Relaxed structures from a DFT study of an O vacancy holding one H in amorphous Ga-Zn oxide (Ga:Zn = 2:1)

They can include metastable forms and reference structures, such as a clean host or a free molecule. Learned potentials proposed many of the starting structures, and made any amorphous part.

A periodic cell (Ga48HO95Zn24, charge +1), relaxed in r2SCAN:
168
Lattice="12.835 0 0 0 12.835 0 0 0 12.835" pbc="T T T"
Ga 5.002 2.17 0.024
Ga 9.16 7.983 0.127
O 1.105 12.828 0.052
O 1.421 9.962 0.219
Ga 10.912 3.194 0.254
O 3.701 8.256 0.321
O 9.237 3.726 0.398
O 6.718 2.552 0.535
O 2.939 5.39 0.63
O 11.572 12.044 0.558
O 9.006 0.282 0.658
Ga 1.903 1.459 0.709
O 9.394 9.813 0.702
Ga 3.263 9.955 0.848
O 5.59 5.944 0.879
O 10.815 7.174 0.873
O 3.634 1.746 1.148
O 0.693 6.934 1.056
Ga 0.278 11.133 1.134
Ga 3.979 6.825 1.392
Ga 7.574 1.135 1.499
O 6.183 12.818 1.598
O 8.503 7.021 1.658
O 11.081 2.463 1.948
Zn 1.557 5.367 1.919
O 12.09 9.706 1.932
Zn 10.686 0.396 1.978
Ga 6.795 6.729 2.035
Ga 0.11 8.123 2.329
Ga 10.317 10.015 2.308
O 1.294 1.722 2.515
O 5.471 7.933 2.513
O 3.679 10.517 2.573
O 0.101 4.524 2.728
Ga 10.181 6.866 2.658
O 1.104 11.573 2.774
O 8.098 2.171 2.902
Zn 5.011 12.046 2.932
Zn 9.565 3.403 3.033
O 9.995 11.683 3.005
Zn 3.488 2.201 3.063
Ga 12.568 2.727 3.068
O 4.745 3.635 3.123
O 3.25 6.251 3.071
Zn 6.644 3.356 3.342
O 1.623 8.584 3.282
O 9.717 8.651 3.413
O 10.13 5.21 3.537
O 6.663 5.481 3.474
O 11.924 7.111 3.475
Ga 0.754 0.265 3.688
Ga 2.19 10.284 3.678
O 11.851 0.872 3.758
Ga 4.623 5.265 3.829
O 4.406 0.763 3.915
Ga 5.633 9.062 3.925
O 6.149 10.822 4.006
Ga 12.233 5.474 4.332
H 2.493 3.123 4.362
Zn 2.153 7.199 4.517
O 7.108 8.086 4.792
Ga 10.048 11.92 4.82
O 12.508 3.247 4.907
Ga 8.761 8.915 4.964
O 9.624 3.052 5.135
O 1.164 5.551 5.128
O 6.622 2.801 5.224
Ga 6.798 6.288 5.194
O 4.355 9.043 5.223
Ga 5.394 1.382 5.334
O 8.633 10.742 5.32
O 1.367 0.574 5.358
Ga 1.431 3.693 5.374
O 2.159 10.632 5.432
Zn 9.722 4.933 5.543
O 4.999 5.975 5.478
Zn 11.221 1.895 5.615
Ga 6.922 11.361 5.598
O 11.491 11.291 5.711
O 9.53 0.581 5.815
Ga 8.196 2.013 5.835
O 6.846 0.343 5.94
O 11.371 5.756 6.04
O 8.025 5.535 6.288
Ga 3.938 10.546 6.268
Ga 2.887 0.691 6.394
O 4.053 2.146 6.387
O 2.451 7.396 6.413
O 4.285 12.349 6.35
Zn 4.353 7.588 6.522
O 9.572 8.419 6.485
O 12.591 8.57 6.624
Zn 0.139 12.32 6.561
Zn 11.056 9.721 6.771
Zn 1.48 9.291 6.887
O 1.866 3.879 7.136
O 6.01 10.591 7.059
Ga 1.946 5.776 7.249
O 11.87 0.989 7.284
Ga 12 6.981 7.275
Zn 9.977 0.005 7.634
O 8.119 2.84 7.658
O 3.071 10.077 7.838
Ga 7.521 4.622 7.88
Zn 9.041 7.299 7.876
Zn 5.782 12.435 7.896
O 1.975 0.518 8.001
Zn 4.736 2.997 7.983
O 5.584 7.504 7.967
O 0.514 11.051 8.034
O 5.733 4.592 8.308
O 0.508 6.252 8.337
Zn 6.072 9.282 8.508
O 10.437 10.987 8.459
Zn 1.853 2.508 8.591
O 10.848 7.549 8.616
O 7.994 12.535 8.572
O 5.96 1.443 8.746
Ga 2.306 11.595 8.687
O 3.048 6.014 8.752
O 8.273 5.954 8.918
Ga 4.866 6.107 8.948
Ga 7.856 1.566 9.044
Ga 11.839 1.419 9.079
O 10.015 1.31 9.2
O 4.208 12.211 9.294
Ga 12.085 11.061 9.366
O 3.524 2.538 9.507
Ga 8.824 11.147 9.497
O 0.148 2.736 9.6
O 7.804 9.629 9.564
Ga 4.53 1.089 9.949
Ga 1.458 6.512 9.951
O 12.31 12.725 10.192
Ga 11.325 7.947 10.306
O 5.218 9.374 10.403
O 2.037 10.996 10.428
O 12.274 9.613 10.531
O 2.171 8.094 10.598
Zn 8.222 6.523 10.74
Zn 4.003 10.922 10.732
O 8.073 2 10.849
O 1.649 4.875 10.818
O 4.907 6.39 10.775
O 12.622 6.884 11.045
Zn 9.675 0.932 11.146
O 9.607 11.785 11.065
Ga 0.317 3.613 11.184
O 9.818 7.591 11.248
Zn 4.012 8.038 11.231
Ga 6.891 9.402 11.221
Ga 1.227 9.549 11.199
O 7.326 4.898 11.434
O 5.097 0.821 11.647
O 11.373 1.817 11.908
O 4.604 3.747 11.93
Ga 12.332 0.217 12.017
Ga 5.666 5.299 12.008
Ga 7.899 3.312 12.111
Ga 2.851 4.255 12.066
O 7.425 7.883 12.07
O 7.165 10.964 12.148
O 1.581 2.867 12.39
O 12.031 4.495 12.39
O 4.132 11.08 12.608
Ga 8.869 11.403 12.718
Zn 5.709 12.098 12.729
Ga 12.195 6.37 12.763

A periodic cell (Ga48HO95Zn24, charge +1), relaxed in HSE06:
168
Lattice="12.835 0 0 0 12.835 0 0 0 12.835" pbc="T T T"
O 1.111 0.009 0.049
Ga 5 2.171 0.009
Ga 9.161 7.991 0.124
Ga 10.915 3.19 0.247
O 1.417 9.975 0.209
O 3.699 8.263 0.333
O 9.245 3.725 0.359
O 6.719 2.536 0.505
O 2.936 5.402 0.642
O 11.588 12.053 0.559
O 8.996 0.267 0.692
Ga 1.903 1.47 0.709
O 9.396 9.818 0.701
Ga 3.258 9.964 0.839
O 5.589 5.96 0.877
O 10.802 7.161 0.87
O 3.632 1.765 1.136
O 0.67 6.932 1.058
Ga 0.27 11.126 1.135
Ga 3.981 6.833 1.395
Ga 7.565 1.139 1.497
O 6.174 12.827 1.597
O 8.498 7.033 1.657
O 11.084 2.474 1.944
Zn 1.549 5.384 1.928
O 12.081 9.7 1.923
Zn 10.684 0.389 1.981
Ga 6.795 6.736 2.033
Ga 0.096 8.121 2.328
Ga 10.311 10.011 2.31
O 1.293 1.726 2.512
O 5.483 7.942 2.518
O 3.653 10.531 2.561
O 0.096 4.522 2.729
Ga 10.17 6.864 2.652
O 1.082 11.571 2.773
O 8.088 2.197 2.878
Zn 5.017 12.037 2.935
Zn 9.579 3.394 3.04
O 10.009 11.672 3.02
Zn 3.513 2.195 3.052
Ga 12.57 2.729 3.066
O 4.745 3.645 3.143
O 3.267 6.264 3.074
O 1.602 8.582 3.285
Zn 6.642 3.366 3.354
O 9.71 8.65 3.413
O 10.126 5.215 3.54
O 6.662 5.49 3.47
O 11.907 7.113 3.465
Ga 0.751 0.271 3.675
O 11.856 0.882 3.745
Ga 2.172 10.282 3.662
Ga 4.627 5.276 3.83
O 4.417 0.76 3.916
Ga 5.649 9.051 3.939
O 6.145 10.812 4.013
Ga 12.22 5.482 4.319
H 2.484 3.124 4.374
Zn 2.144 7.198 4.518
O 7.12 8.077 4.796
Ga 10.031 11.91 4.83
O 12.513 3.242 4.903
Ga 8.766 8.912 4.967
O 9.625 3.044 5.139
O 1.144 5.562 5.097
O 6.633 2.778 5.222
Ga 6.809 6.282 5.189
O 4.378 9.036 5.236
O 1.374 0.534 5.343
Ga 5.399 1.375 5.334
O 8.618 10.734 5.314
Ga 1.42 3.723 5.365
O 2.164 10.596 5.418
Zn 9.729 4.924 5.546
O 5.017 5.972 5.476
Zn 11.226 1.892 5.611
Ga 6.912 11.353 5.605
O 11.472 11.29 5.721
O 9.521 0.576 5.815
Ga 8.202 2.01 5.844
O 6.834 0.329 5.95
O 11.376 5.756 6.041
O 8.025 5.523 6.285
Ga 3.926 10.534 6.26
O 4.271 12.331 6.335
Ga 2.886 0.683 6.379
O 4.06 2.126 6.388
O 2.463 7.369 6.415
Zn 4.366 7.575 6.522
O 9.57 8.423 6.488
O 12.594 8.559 6.645
Zn 0.128 12.317 6.558
Zn 11.062 9.713 6.774
Zn 1.482 9.284 6.883
O 1.878 3.899 7.122
O 6.011 10.595 7.069
O 11.875 0.992 7.283
Ga 1.968 5.776 7.28
Ga 12.013 6.966 7.281
Zn 9.979 0.016 7.643
O 8.108 2.837 7.661
O 3.062 10.083 7.831
Ga 7.523 4.623 7.881
Zn 9.061 7.291 7.882
Zn 5.749 12.438 7.878
O 1.979 0.519 7.985
Zn 4.745 2.992 7.984
O 5.579 7.504 7.984
O 0.509 11.059 8.037
O 5.737 4.596 8.306
O 0.522 6.252 8.347
Zn 6.073 9.284 8.519
O 10.441 10.992 8.476
Zn 1.86 2.511 8.578
O 10.862 7.53 8.62
O 8.024 12.55 8.576
O 5.955 1.428 8.746
Ga 2.299 11.598 8.679
O 3.058 6.018 8.776
O 8.282 5.944 8.916
Ga 7.843 1.562 9.04
Ga 4.875 6.106 8.96
Ga 11.855 1.421 9.076
O 10.039 1.338 9.192
O 4.194 12.215 9.288
Ga 12.088 11.065 9.37
O 3.529 2.531 9.496
Ga 8.83 11.157 9.504
O 0.161 2.734 9.606
O 7.8 9.652 9.576
Ga 4.523 1.083 9.943
Ga 1.459 6.516 9.966
O 12.307 12.726 10.196
Ga 11.328 7.944 10.307
O 5.22 9.376 10.414
O 2.03 10.99 10.414
O 12.277 9.609 10.523
O 2.17 8.095 10.613
Zn 8.236 6.506 10.747
Zn 3.993 10.919 10.72
O 8.079 2.001 10.832
O 1.653 4.882 10.832
O 4.918 6.39 10.783
Zn 9.691 0.941 11.115
O 12.621 6.887 11.05
O 9.591 11.799 11.076
Ga 0.325 3.621 11.182
Zn 4.016 8.034 11.241
Ga 6.893 9.41 11.226
Ga 1.225 9.552 11.196
O 9.828 7.587 11.251
O 7.318 4.893 11.439
O 5.084 0.822 11.64
O 11.376 1.81 11.913
O 4.593 3.757 11.942
Ga 12.343 0.222 12.018
Ga 5.665 5.298 12.015
Ga 7.901 3.305 12.094
Ga 2.844 4.265 12.087
O 7.441 7.893 12.06
O 7.162 10.96 12.165
O 1.578 2.881 12.399
O 12.029 4.493 12.381
O 4.131 11.075 12.595
Ga 8.86 11.409 12.726
Zn 5.701 12.098 12.731
Ga 12.181 6.366 12.761

A periodic cell (Ga48HO95Zn24, net moment 1 μB), relaxed in r2SCAN:
168
Lattice="12.835 0 0 0 12.835 0 0 0 12.835" pbc="T T T"
Ga 4.947 2.157 0.008
Ga 9.153 7.99 0.075
O 1.417 9.942 0.22
Ga 10.886 3.174 0.268
O 9.205 3.682 0.405
O 3.754 8.2 0.419
O 6.668 2.53 0.502
O 9.369 9.817 0.644
O 11.576 12.084 0.553
O 8.956 0.305 0.655
Ga 1.855 1.44 0.733
O 3.002 5.398 0.666
O 10.836 7.197 0.827
O 5.654 5.863 0.916
Ga 3.258 9.903 0.868
O 0.703 6.996 0.992
Ga 0.278 11.15 1.112
O 3.581 1.788 1.181
Ga 7.525 1.163 1.524
Ga 4.096 6.777 1.537
O 8.533 7.023 1.582
O 6.15 12.818 1.589
Zn 1.61 5.518 1.949
O 12.052 9.742 1.881
Zn 10.614 0.37 1.966
O 11.056 2.448 1.986
Ga 6.881 6.577 2.086
Ga 0.091 8.17 2.264
Ga 10.271 10.002 2.263
O 1.014 1.635 2.421
O 0.08 4.661 2.621
Ga 10.17 6.876 2.605
O 5.545 7.794 2.588
O 3.654 10.529 2.575
O 1.064 11.605 2.764
O 8.031 2.208 2.919
Ga 12.591 2.908 2.929
O 9.866 11.641 2.946
Zn 5.032 11.993 2.943
Zn 3.707 2.261 3.06
Zn 9.515 3.419 3.055
O 3.141 6.287 3.121
O 4.763 3.83 3.195
O 1.561 8.646 3.279
O 11.899 7.194 3.432
O 9.682 8.645 3.369
Zn 6.638 3.5 3.455
O 10.238 5.209 3.513
O 7.246 5.398 3.475
Ga 0.555 0.266 3.686
Ga 2.155 10.336 3.673
O 11.584 0.59 3.893
O 4.478 0.754 3.895
Ga 5.681 8.985 3.965
O 6.17 10.768 4.007
H 2.346 2.921 4.172
Ga 4.002 5.049 4.323
Ga 12.158 5.553 4.272
Zn 2.052 7.267 4.53
Ga 10.186 12.021 4.729
O 12.539 3.154 4.777
O 7.157 8.089 4.823
Ga 8.793 8.955 4.95
O 9.614 3.06 5.13
O 1.057 5.567 5.066
Ga 6.89 6.239 5.076
O 4.362 9.021 5.221
O 1.317 0.536 5.306
O 6.61 2.771 5.283
Ga 1.459 3.725 5.26
O 8.707 10.778 5.315
Ga 5.403 1.333 5.367
O 5.122 6.041 5.41
O 2.168 10.618 5.439
Zn 9.705 4.934 5.532
Zn 11.217 1.894 5.575
Ga 6.981 11.33 5.585
O 11.499 11.266 5.736
O 9.509 0.583 5.832
Ga 8.204 2.005 5.852
O 6.842 0.299 5.975
O 11.347 5.762 6.024
Ga 2.847 0.666 6.328
O 4.016 2.129 6.348
O 8.049 5.555 6.32
Ga 3.962 10.528 6.255
O 4.267 12.344 6.322
O 2.472 7.337 6.41
Zn 4.396 7.54 6.49
O 9.595 8.405 6.461
O 12.615 8.543 6.614
Zn 0.136 12.307 6.57
Zn 11.061 9.694 6.746
Zn 1.494 9.276 6.887
O 6.008 10.577 7.041
O 1.8 3.842 7.061
Ga 1.956 5.726 7.245
O 11.87 0.998 7.266
Ga 12.012 6.956 7.263
Zn 9.974 12.806 7.611
O 8.115 2.84 7.671
Zn 9.043 7.24 7.814
O 3.082 10.06 7.826
O 1.952 0.484 7.949
Zn 4.712 2.984 7.95
Ga 7.496 4.621 7.873
Zn 5.8 12.42 7.881
O 5.535 7.502 8.016
O 0.509 11.022 8.036
O 5.706 4.58 8.301
O 0.514 6.219 8.326
Zn 1.817 2.478 8.526
Zn 6.033 9.279 8.512
O 10.425 10.981 8.473
O 10.845 7.521 8.589
O 7.968 12.53 8.58
O 5.937 1.437 8.74
Ga 2.306 11.573 8.668
O 3.028 5.943 8.772
O 8.258 5.944 8.916
Ga 7.84 1.558 9.038
Ga 4.843 6.091 8.975
Ga 11.825 1.411 9.06
O 10.005 1.289 9.189
O 4.194 12.188 9.279
Ga 12.079 11.044 9.365
O 3.484 2.51 9.45
Ga 8.809 11.148 9.501
O 0.142 2.72 9.597
O 7.762 9.653 9.561
Ga 4.493 1.074 9.921
Ga 1.454 6.487 9.952
O 12.299 12.717 10.178
Ga 11.311 7.923 10.28
O 5.178 9.348 10.42
O 2.021 10.969 10.409
O 12.269 9.588 10.524
O 2.176 8.06 10.633
Zn 8.168 6.527 10.721
Zn 3.978 10.9 10.729
O 8.059 1.984 10.841
O 4.888 6.364 10.804
O 1.623 4.869 10.863
O 12.604 6.852 11.011
Zn 9.671 0.931 11.135
O 9.58 11.791 11.072
Ga 0.301 3.589 11.192
O 9.794 7.585 11.203
Ga 6.857 9.41 11.214
Ga 1.223 9.524 11.2
Zn 4.01 8.002 11.323
O 7.299 4.875 11.42
O 4.992 0.797 11.645
O 11.37 1.819 11.906
O 4.561 3.725 11.91
Ga 12.341 0.222 11.999
Ga 5.644 5.266 12.033
O 7.406 7.885 12.032
Ga 7.87 3.293 12.103
Ga 2.818 4.266 12.125
O 7.121 10.977 12.138
O 1.553 2.858 12.418
O 12.001 4.478 12.392
O 4.113 11.025 12.609
Ga 12.203 6.356 12.745
Ga 8.817 11.423 12.716
Zn 5.656 12.092 12.732
O 1.134 12.8 12.827

A periodic cell (Ga48HO95Zn24, net moment 1 μB), relaxed in HSE06:
168
Lattice="12.835 0 0 0 12.835 0 0 0 12.835" pbc="T T T"
Ga 9.153 7.996 0.072
O 1.413 9.954 0.21
Ga 10.892 3.17 0.262
O 9.215 3.678 0.372
O 3.751 8.208 0.428
O 6.67 2.516 0.477
O 9.372 9.82 0.644
O 11.59 12.089 0.553
O 8.946 0.288 0.685
Ga 1.855 1.45 0.734
O 2.999 5.412 0.671
O 10.822 7.18 0.824
O 5.653 5.879 0.916
Ga 3.253 9.912 0.859
O 0.683 6.993 0.997
Ga 0.27 11.143 1.114
O 3.58 1.802 1.171
Ga 7.517 1.164 1.522
Ga 4.097 6.786 1.539
O 8.526 7.038 1.581
O 6.137 12.829 1.589
O 12.044 9.733 1.87
Zn 10.614 0.359 1.969
O 11.064 2.458 1.981
Zn 1.608 5.534 1.958
Ga 6.879 6.588 2.085
Ga 0.079 8.168 2.265
Ga 10.267 9.996 2.264
O 1.016 1.637 2.421
O 0.08 4.658 2.624
Ga 10.159 6.875 2.599
O 5.55 7.802 2.59
O 3.629 10.541 2.563
O 1.042 11.599 2.765
O 8.025 2.228 2.895
Ga 12.597 2.91 2.932
Zn 5.033 11.989 2.946
O 9.881 11.629 2.957
Zn 3.724 2.256 3.051
Zn 9.53 3.408 3.059
O 3.152 6.293 3.121
O 4.763 3.829 3.211
O 1.542 8.641 3.284
O 11.883 7.196 3.423
O 9.678 8.643 3.37
Zn 6.642 3.512 3.461
O 10.235 5.214 3.515
O 7.246 5.411 3.47
Ga 0.553 0.269 3.681
Ga 2.139 10.331 3.66
O 11.587 0.593 3.889
O 4.481 0.752 3.9
Ga 5.691 8.979 3.973
O 6.166 10.761 4.01
H 2.331 2.928 4.185
Ga 4.003 5.053 4.327
Ga 12.146 5.562 4.261
Zn 2.049 7.258 4.53
Ga 10.172 12.014 4.737
O 12.543 3.147 4.775
O 7.166 8.085 4.822
O 1.036 5.576 5.045
Ga 8.795 8.956 4.951
O 9.617 3.054 5.133
Ga 6.898 6.239 5.074
O 4.382 9.017 5.233
O 1.325 0.505 5.296
O 6.622 2.751 5.274
Ga 1.446 3.751 5.26
O 8.691 10.774 5.306
Ga 5.408 1.329 5.364
O 5.137 6.035 5.406
O 2.173 10.587 5.425
Zn 9.712 4.927 5.535
Zn 11.221 1.887 5.571
Ga 6.97 11.324 5.589
O 11.484 11.267 5.741
O 9.5 0.579 5.83
Ga 8.21 2.006 5.858
O 6.828 0.287 5.983
O 11.348 5.766 6.024
Ga 2.85 0.66 6.317
O 8.05 5.548 6.316
Ga 3.951 10.518 6.25
O 4.255 12.328 6.312
O 4.026 2.112 6.352
O 2.481 7.317 6.41
Zn 4.406 7.527 6.487
O 9.59 8.413 6.463
O 12.617 8.536 6.634
Zn 0.126 12.309 6.569
Zn 11.067 9.688 6.745
Zn 1.496 9.273 6.882
O 6.008 10.579 7.048
O 1.807 3.857 7.055
O 11.871 1.001 7.268
Ga 1.978 5.726 7.268
Ga 12.025 6.944 7.268
Zn 9.971 12.819 7.621
O 8.104 2.839 7.672
Zn 9.063 7.233 7.816
O 3.073 10.068 7.821
O 1.958 0.485 7.937
Ga 7.498 4.625 7.873
Zn 5.772 12.424 7.861
Zn 4.723 2.978 7.955
O 5.529 7.502 8.027
O 0.504 11.034 8.038
O 5.711 4.584 8.3
O 0.529 6.221 8.333
Zn 1.824 2.48 8.52
Zn 6.035 9.278 8.519
O 10.428 10.987 8.489
O 10.858 7.5 8.593
O 7.996 12.545 8.581
O 5.934 1.424 8.743
Ga 2.3 11.577 8.66
O 3.038 5.947 8.788
O 8.265 5.937 8.914
Ga 7.829 1.558 9.034
Ga 4.852 6.09 8.985
Ga 11.837 1.413 9.06
O 10.024 1.316 9.182
O 4.183 12.192 9.275
O 3.49 2.503 9.444
Ga 12.081 11.047 9.368
Ga 8.813 11.159 9.505
O 0.151 2.716 9.606
O 7.757 9.676 9.571
Ga 4.489 1.067 9.919
Ga 1.457 6.489 9.962
O 12.293 12.717 10.184
Ga 11.316 7.918 10.28
O 5.181 9.347 10.429
O 2.014 10.963 10.396
O 12.272 9.583 10.513
O 2.172 8.06 10.644
Zn 8.186 6.51 10.727
Zn 3.97 10.893 10.717
O 8.065 1.988 10.826
O 4.896 6.361 10.81
O 1.629 4.875 10.872
O 12.604 6.852 11.017
Zn 9.682 0.938 11.109
O 9.562 11.804 11.081
Ga 0.31 3.597 11.19
O 9.805 7.581 11.207
Ga 6.858 9.417 11.218
Ga 1.22 9.526 11.194
Zn 4.012 7.996 11.33
O 7.294 4.871 11.429
O 4.985 0.799 11.64
O 11.37 1.811 11.911
O 4.553 3.733 11.925
Ga 12.349 0.226 12.001
Ga 5.644 5.265 12.041
O 7.422 7.893 12.019
Ga 7.872 3.288 12.091
Ga 2.815 4.275 12.141
O 7.117 10.971 12.157
O 1.552 2.871 12.425
O 12.002 4.475 12.384
O 4.112 11.02 12.596
Ga 12.192 6.352 12.743
Ga 8.809 11.426 12.723
Zn 5.649 12.091 12.735
Ga 4.946 2.157 12.833
O 1.137 12.817 12.826

A periodic cell (Ga48HO95Zn24, charge -1), relaxed in r2SCAN:
168
Lattice="12.835 0 0 0 12.835 0 0 0 12.835" pbc="T T T"
Ga 9.193 8.014 0.057
Ga 4.912 2.19 0.152
Ga 10.887 3.204 0.239
O 1.438 9.952 0.178
O 9.211 3.735 0.339
O 3.758 8.219 0.409
O 6.676 2.562 0.51
O 11.608 12.107 0.532
O 9.399 9.845 0.619
O 8.946 0.319 0.665
Ga 1.891 1.465 0.748
O 3.038 5.43 0.663
O 10.88 7.202 0.807
O 5.683 5.914 0.89
Ga 3.268 9.925 0.86
O 0.755 6.996 0.964
Ga 0.301 11.156 1.08
O 3.543 1.913 1.336
Ga 7.522 1.19 1.528
Ga 4.119 6.806 1.538
O 6.108 0.054 1.604
O 8.577 7.091 1.58
O 12.085 9.73 1.828
Zn 10.624 0.4 1.936
O 11.027 2.468 1.955
Zn 1.656 5.503 1.961
Ga 6.913 6.642 2.048
Ga 0.113 8.153 2.236
Ga 10.318 10.027 2.233
O 0.918 1.601 2.365
O 0.065 4.686 2.515
O 5.578 7.867 2.546
Ga 10.229 6.888 2.599
O 3.638 10.592 2.557
O 1.035 11.602 2.756
O 8.036 2.237 2.919
Ga 12.586 2.942 2.875
O 9.912 11.66 2.92
Zn 4.959 12.126 2.987
Zn 9.525 3.441 3.063
O 3.193 6.297 3.133
O 4.767 3.849 3.24
O 1.59 8.65 3.235
Zn 3.331 2.492 3.358
Zn 6.636 3.542 3.409
O 7.297 5.443 3.419
O 11.961 7.157 3.424
O 9.777 8.679 3.37
O 10.247 5.223 3.497
Ga 0.526 0.272 3.667
Ga 2.147 10.347 3.654
O 11.563 0.622 3.905
O 4.382 0.896 3.907
Ga 5.712 9.047 3.943
O 6.134 10.857 3.999
Ga 4.144 5.147 4.339
Ga 12.218 5.477 4.274
Zn 2.026 7.263 4.5
O 12.478 3.265 4.697
O 7.241 8.187 4.74
Ga 10.205 12.084 4.71
Ga 8.859 9.05 4.923
Ga 1.632 3.575 5.048
O 1.121 5.533 5.031
Ga 7.02 6.34 5.006
O 9.609 3.098 5.135
O 4.403 9.067 5.21
O 1.312 0.523 5.277
Ga 5.408 1.463 5.306
O 6.635 2.872 5.274
O 5.262 6.268 5.28
O 8.702 10.863 5.273
O 2.161 10.603 5.422
Zn 9.743 4.964 5.516
Zn 11.242 1.965 5.563
Ga 6.971 11.405 5.572
H 3.383 4.784 5.663
O 11.502 11.299 5.723
O 9.508 0.628 5.824
Ga 8.2 2.041 5.846
O 6.818 0.385 5.938
O 11.371 5.797 5.999
Ga 3.95 10.549 6.229
Ga 2.859 0.703 6.277
O 8.1 5.63 6.307
O 4.252 12.351 6.311
O 4.054 2.141 6.4
O 2.462 7.359 6.377
Zn 4.385 7.562 6.461
O 9.596 8.486 6.465
O 12.621 8.578 6.633
Zn 0.145 12.33 6.566
Zn 11.087 9.742 6.758
Zn 1.532 9.245 6.874
O 1.671 3.754 6.95
O 6.038 10.644 7.049
Ga 1.918 5.637 7.076
O 11.876 1.03 7.245
Ga 12.03 6.974 7.243
Zn 9.979 0.021 7.601
O 8.1 2.877 7.671
Ga 7.498 4.669 7.84
Zn 9.054 7.271 7.78
O 3.098 10.083 7.817
Zn 5.717 12.486 7.849
O 1.958 0.493 7.903
Zn 4.721 3.002 7.997
O 5.494 7.548 8.019
O 0.51 11.045 8.03
O 5.71 4.617 8.26
O 0.533 6.19 8.253
Zn 1.828 2.507 8.441
Zn 6.026 9.321 8.497
O 10.437 11.014 8.471
O 8.007 12.582 8.545
O 10.852 7.507 8.572
Ga 2.308 11.598 8.645
O 3.014 5.875 8.651
O 5.928 1.451 8.792
O 8.247 5.991 8.896
Ga 4.808 6.106 8.934
Ga 11.852 1.439 9.042
Ga 7.832 1.587 9.032
O 10.033 1.347 9.18
O 4.18 12.237 9.303
Ga 12.091 11.064 9.364
O 3.459 2.531 9.46
Ga 8.812 11.189 9.478
O 0.173 2.732 9.589
O 7.754 9.704 9.56
Ga 1.5 6.463 9.849
Ga 4.473 1.116 9.988
O 12.312 12.74 10.171
Ga 11.331 7.915 10.259
O 5.182 9.361 10.419
O 2.023 10.965 10.383
O 12.277 9.591 10.504
O 2.195 8.049 10.563
Zn 8.167 6.55 10.709
Zn 3.974 10.912 10.717
O 8.059 1.989 10.837
O 4.833 6.345 10.776
O 1.656 4.896 10.854
O 12.635 6.856 10.975
Zn 9.698 0.963 11.108
O 9.568 11.826 11.06
Ga 0.34 3.608 11.171
O 9.809 7.592 11.185
Ga 6.859 9.445 11.214
Ga 1.237 9.505 11.159
Zn 4.011 8.009 11.313
O 7.281 4.893 11.385
O 4.914 0.853 11.732
O 11.376 1.829 11.902
O 4.573 3.723 11.946
Ga 12.384 0.257 11.991
Ga 5.629 5.278 12.016
O 7.428 7.917 12.019
Ga 7.852 3.312 12.082
Ga 2.836 4.287 12.129
O 7.111 11.005 12.159
O 1.573 2.879 12.414
O 12.018 4.489 12.353
O 4.131 11.03 12.592
Ga 12.254 6.359 12.719
Ga 8.816 11.45 12.706
Zn 5.644 12.129 12.752
O 1.181 12.827 12.806
